Relaxed structures: Pm-3m ScRh3(110) on F-43m ZnS(110)

1 cell of ScRh3(110) on 1 of ZnS(110), with [001] along [1-10]; the film is strained by −2.4% and −2.4% in the plane and +2.1% along its normal. The learned potential PET-MAD placed the film on the substrate, for up to three pairs of terminations. DFT then relaxed up to 6 Å on each side of the interface, with the rest of the substrate held and the rest of the film rigid, and the same atoms of each slab alone.

The interface (15 Rh, 10 S, 5 Sc and 10 Zn atoms), relaxed in r2SCAN+rVV10:
40
Lattice="3.7975 0 0 0 5.3705 0 0 0 44.8" pbc="T T F"
S 3.796 4.121 6.683
Zn 1.896 3.067 7.248
Zn 0.002 5.366 8.623
S 1.9 1.343 8.724
Zn 1.9 2.696 10.63
S 0.001 4.047 10.581
Zn 0 0 12.501
S 1.899 1.343 12.501
Zn 1.899 2.685 14.4
S 0 4.028 14.4
Zn 0 0 16.299
S 1.899 1.343 16.299
Zn 1.899 2.685 18.197
S 0 4.028 18.197
S 1.896 1.304 20.055
Zn 3.795 5.355 20.119
Zn 1.895 2.694 21.867
S 3.793 4.013 22.014
S 1.891 1.573 23.924
Zn 3.787 4.335 24.348
Rh 1.888 0.198 25.637
Rh 1.888 2.958 25.639
Rh 3.787 4.255 26.968
Sc 3.787 1.577 27.062
Rh 1.887 0.234 28.439
Rh 1.888 2.913 28.449
Rh 3.786 1.57 29.844
Sc 3.786 4.258 29.792
Rh 1.887 0.227 31.222
Rh 1.888 2.91 31.222
Sc 3.786 1.569 32.627
Rh 3.786 4.254 32.626
Rh 1.888 0.23 34.016
Rh 1.887 2.904 34.016
Sc 3.787 4.256 35.389
Rh 3.789 1.568 35.463
Rh 1.89 0.213 36.827
Rh 1.891 2.922 36.827
Rh 3.791 4.252 38.128
Sc 3.791 1.571 38.157

The strained slab of Pm-3m ScRh3(110) alone (15 Rh and 5 Sc atoms), relaxed in r2SCAN+rVV10:
20
Lattice="3.7975 0 0 0 5.3705 0 0 0 25.6" pbc="T T F"
Rh 1.884 0.195 6.597
Rh 1.883 2.908 6.596
Rh 3.782 4.237 7.83
Sc 3.782 1.552 7.888
Rh 1.883 0.22 9.277
Rh 1.883 2.883 9.277
Sc 3.782 4.237 10.646
Rh 3.782 1.552 10.686
Rh 1.883 0.21 12.06
Rh 1.883 2.893 12.06
Sc 3.782 1.551 13.465
Rh 3.782 4.236 13.465
Rh 1.883 0.212 14.854
Rh 1.883 2.886 14.854
Sc 3.783 4.238 16.227
Rh 3.784 1.551 16.301
Rh 1.885 0.195 17.665
Rh 1.886 2.905 17.665
Sc 3.786 1.553 18.996
Rh 3.786 4.234 18.966

The interface (15 Rh, 10 S, 5 Sc and 10 Zn atoms), relaxed in r2SCAN+rVV10:
40
Lattice="3.7975 0 0 0 5.3705 0 0 0 44.8" pbc="T T F"
S 3.796 4.121 6.63
Zn 1.896 3.067 7.195
Zn 0.002 5.366 8.57
S 1.9 1.343 8.672
S 0.001 4.047 10.529
Zn 1.9 2.696 10.578
Zn 0 0 12.449
S 1.899 1.343 12.449
Zn 1.899 2.685 14.348
S 0 4.028 14.348
Zn 0 0 16.246
S 1.899 1.343 16.246
Zn 1.899 2.685 18.145
S 0 4.028 18.145
S 1.898 1.329 20.015
Zn 3.797 5.365 20.063
Zn 1.897 2.735 21.839
S 3.796 4.042 21.977
S 1.896 1.331 23.703
Zn 3.795 5.21 24.043
Rh 1.896 0.036 25.762
Sc 1.896 2.796 25.806
Rh 3.794 1.397 27.144
Rh 3.794 4.115 27.172
Rh 1.895 2.763 28.545
Sc 1.895 0.08 28.576
Rh 3.794 1.428 29.962
Rh 3.794 4.113 29.957
Rh 1.895 0.091 31.354
Sc 1.895 2.776 31.355
Rh 3.794 1.433 32.759
Rh 3.794 4.12 32.759
Rh 1.896 2.778 34.136
Sc 1.897 0.096 34.154
Rh 3.795 1.444 35.54
Rh 3.796 4.112 35.541
Sc 1.898 2.78 36.922
Rh 1.897 0.093 36.973
Rh 3.797 1.409 38.213
Rh 3.794 4.141 38.212

The strained slab of Pm-3m ScRh3(110) alone (15 Rh and 5 Sc atoms), relaxed in r2SCAN+rVV10:
20
Lattice="3.7975 0 0 0 5.3705 0 0 0 25.6" pbc="T T F"
Rh 1.894 0.114 6.621
Sc 1.894 2.8 6.62
Rh 3.792 1.445 7.914
Rh 3.792 4.153 7.914
Rh 1.893 2.799 9.301
Sc 1.893 0.114 9.352
Rh 3.792 4.136 10.75
Rh 3.792 1.462 10.75
Rh 1.893 0.114 12.137
Sc 1.893 2.799 12.138
Rh 3.792 1.456 13.542
Rh 3.791 4.143 13.542
Sc 1.894 0.119 14.937
Rh 1.894 2.801 14.919
Rh 3.793 1.467 16.323
Rh 3.794 4.135 16.324
Sc 1.895 2.803 17.705
Rh 1.894 0.116 17.756
Rh 3.794 1.432 18.997
Rh 3.791 4.164 18.996
